Relaxed structures: Cmcm TaB(111) on Pnma NaMgF3(001)

2 cells of TaB(111) on 1 of NaMgF3(001), with [11-2] along [100]; the film is strained by +4.1% and −3.0% in the plane and +0.2% along its normal. The learned potential PET-MAD placed the film on the substrate, for up to three pairs of terminations. DFT then relaxed up to 6 Å on each side of the interface, with the rest of the substrate held and the rest of the film rigid, and the same atoms of each slab alone.

The interface (24 B, 42 F, 14 Mg, 14 Na and 24 Ta atoms), relaxed in r2SCAN+rVV10:
118
Lattice="5.4421 0 0 0 7.5526 0 0 0 44.8" pbc="T T F"
F 1.721 0.077 6.894
F 1.722 3.705 6.896
F 5.167 5.665 7.221
Na 2.756 5.667 7.399
Na 2.773 1.891 7.666
F 5.143 1.89 7.814
Mg 0.093 3.841 7.847
Mg 0.093 7.49 7.846
F 3.807 4.049 8.804
F 3.809 7.284 8.805
F 0.989 4.088 9.516
F 0.989 7.242 9.515
F 2.502 1.889 9.92
Mg 2.701 0.003 10.435
Mg 2.701 3.776 10.434
Na 5.118 5.665 10.437
Na 0.245 1.887 10.511
F 2.881 5.666 10.923
F 4.317 0.378 11.513
F 4.317 3.399 11.512
F 1.62 0.381 12.058
F 1.62 3.396 12.058
F 0.173 5.664 12.597
Na 3.017 1.888 13.032
Mg 0 0 13.106
Mg 0 3.776 13.106
Na 2.425 5.664 13.18
F 5.269 1.888 13.616
F 3.822 4.157 14.155
F 3.822 7.172 14.155
F 1.101 4.157 14.692
F 1.101 7.172 14.692
F 2.548 1.888 15.232
Mg 2.721 0 15.741
Mg 2.721 3.776 15.741
Na 5.146 5.664 15.667
Na 0.296 1.888 15.815
F 2.894 5.664 16.25
F 4.341 0.381 16.789
F 4.341 3.396 16.789
F 1.62 0.381 17.327
F 1.62 3.396 17.327
F 0.173 5.664 17.866
Na 3.017 1.888 18.301
Mg 0 0 18.375
Mg 0 3.776 18.375
Na 2.425 5.664 18.449
F 5.269 1.888 18.884
F 3.815 7.181 19.42
F 3.838 4.152 19.461
F 1.111 4.167 19.967
F 1.107 7.17 19.951
F 2.522 1.896 20.519
Na 5.156 5.694 20.918
Mg 2.71 0.009 21.017
Na 0.287 1.868 21.093
Mg 2.725 3.78 21.051
F 2.926 5.669 21.53
F 4.339 0.376 22.039
F 4.308 3.264 22.156
F 1.551 0.324 22.603
F 1.571 3.456 22.615
F 0.205 5.669 23.107
Na 2.818 1.987 23.678
Mg 5.425 3.791 23.685
Na 2.333 5.991 23.68
Mg 5.287 7.503 23.696
F 0.266 1.819 24.275
F 3.736 4.524 24.367
F 3.547 0.095 24.539
B 0.229 6.41 26.261
B 2.821 2.609 26.39
Ta 3.778 4.84 26.426
Ta 0.999 1.154 26.457
Ta 3.731 0.335 26.858
B 4.566 2.666 26.942
B 1.876 6.431 26.919
Ta 1.053 4.114 26.993
B 1.952 0.277 28.459
B 4.661 4.061 28.473
Ta 0.035 6.374 28.609
Ta 2.752 2.581 28.663
Ta 0.054 1.82 29.063
Ta 2.784 5.605 29.078
B 3.6 0.354 29.245
B 0.872 4.142 29.284
B 0.962 5.505 30.648
B 3.693 1.72 30.66
Ta 1.771 0.272 30.832
Ta 4.49 4.052 30.844
Ta 1.801 3.276 31.281
Ta 4.522 7.052 31.281
B 5.338 1.819 31.462
B 2.617 5.595 31.462
B 5.425 3.169 32.846
B 2.704 6.946 32.846
Ta 3.519 1.714 33.027
Ta 0.798 5.49 33.027
Ta 0.827 0.946 33.471
Ta 3.548 4.723 33.471
B 1.642 3.268 33.647
B 4.363 7.044 33.647
B 4.462 0.859 35.044
B 1.74 4.636 35.044
Ta 5.283 3.177 35.236
Ta 2.562 6.953 35.236
Ta 2.585 2.407 35.643
Ta 5.306 6.183 35.643
B 0.687 0.942 35.834
B 3.409 4.718 35.834
Ta 4.327 0.878 37.373
B 0.787 2.33 37.418
Ta 1.606 4.654 37.373
B 3.508 6.106 37.418
Ta 1.602 0.116 37.818
Ta 4.324 3.892 37.818
B 2.491 2.375 37.968
B 5.212 6.151 37.968

The slab of Pnma NaMgF3(001) alone (42 F, 14 Mg and 14 Na atoms), relaxed in r2SCAN+rVV10:
70
Lattice="5.4421 0 0 0 7.5526 0 0 0 30.72" pbc="T T F"
F 1.721 0.077 6.514
F 1.722 3.705 6.516
F 5.167 5.665 6.84
Na 2.756 5.667 7.019
Na 2.773 1.891 7.286
F 5.143 1.89 7.434
Mg 0.093 3.841 7.466
Mg 0.093 7.49 7.466
F 3.807 4.049 8.423
F 3.809 7.284 8.425
F 0.989 4.088 9.136
F 0.989 7.242 9.135
F 2.502 1.889 9.54
Mg 2.701 0.003 10.055
Na 0.245 1.887 10.131
Mg 2.701 3.776 10.054
Na 5.118 5.665 10.057
F 2.881 5.666 10.543
F 4.317 0.378 11.133
F 4.317 3.399 11.131
F 1.62 0.381 11.678
F 1.62 3.396 11.678
F 0.173 5.664 12.217
Mg 0 0 12.726
Na 3.017 1.888 12.652
Mg 0 3.776 12.726
Na 2.425 5.664 12.8
F 5.269 1.888 13.235
F 3.822 4.157 13.775
F 3.822 7.172 13.775
F 1.101 4.157 14.312
F 1.101 7.172 14.312
F 2.548 1.888 14.851
Na 5.146 5.664 15.287
Mg 2.721 0 15.36
Na 0.296 1.888 15.435
Mg 2.721 3.776 15.36
F 2.894 5.664 15.87
F 4.341 0.381 16.409
F 4.341 3.396 16.409
F 1.62 0.381 16.947
F 1.62 3.396 16.947
F 0.173 5.664 17.486
Na 3.017 1.888 17.921
Mg 0 0 17.995
Mg 0 3.776 17.995
Na 2.425 5.664 18.069
F 5.269 1.888 18.504
F 3.814 4.153 19.043
F 3.814 7.175 19.043
F 1.117 4.157 19.593
F 1.117 7.172 19.593
F 2.55 1.887 20.175
Na 5.181 5.663 20.584
Na 0.315 1.886 20.667
Mg 2.734 3.777 20.672
Mg 2.734 7.55 20.672
F 2.938 5.663 21.188
F 4.444 0.318 21.591
F 4.445 3.457 21.591
F 1.618 0.279 22.292
F 1.619 3.495 22.293
Mg 5.344 0.063 23.268
Mg 5.344 3.708 23.268
F 0.287 5.662 23.274
Na 2.663 5.661 23.45
Na 2.679 1.885 23.691
F 0.266 1.886 23.887
F 3.709 3.846 24.2
F 3.708 7.477 24.2

The strained slab of Cmcm TaB(111) alone (24 B and 24 Ta atoms), relaxed in r2SCAN+rVV10:
48
Lattice="5.4421 0 0 0 7.5526 0 0 0 25.6" pbc="T T F"
B 2.886 2.6 6.966
B 0.165 6.376 6.966
Ta 1.072 1.097 7.133
Ta 3.793 4.873 7.133
B 4.612 2.611 7.455
B 1.891 6.387 7.455
Ta 3.774 0.328 7.587
Ta 1.053 4.105 7.587
B 1.967 0.305 9.131
B 4.688 4.081 9.131
Ta 2.786 2.596 9.291
Ta 0.065 6.372 9.291
Ta 0.085 1.836 9.712
Ta 2.806 5.612 9.712
B 3.628 0.369 9.909
B 0.907 4.145 9.909
B 3.72 1.743 11.306
B 0.999 5.519 11.306
Ta 1.802 0.294 11.484
Ta 4.523 4.07 11.484
Ta 1.833 3.291 11.928
Ta 4.554 7.067 11.928
B 5.371 1.834 12.109
B 2.65 5.61 12.109
B 0.015 3.184 13.493
B 2.736 6.96 13.493
Ta 3.552 1.729 13.673
Ta 0.83 5.505 13.673
Ta 0.859 0.961 14.118
Ta 3.58 4.738 14.118
B 1.674 3.283 14.294
B 4.395 7.059 14.294
B 4.494 0.874 15.691
B 1.773 4.651 15.691
Ta 5.316 3.192 15.882
Ta 2.595 6.968 15.882
Ta 2.617 2.422 16.289
Ta 5.338 6.198 16.289
B 0.72 0.957 16.481
B 3.441 4.733 16.481
Ta 4.359 0.893 18.02
Ta 1.638 4.669 18.02
B 0.819 2.345 18.064
B 3.54 6.121 18.064
Ta 1.635 0.131 18.464
Ta 4.356 3.907 18.464
B 2.523 2.39 18.614
B 5.244 6.166 18.614
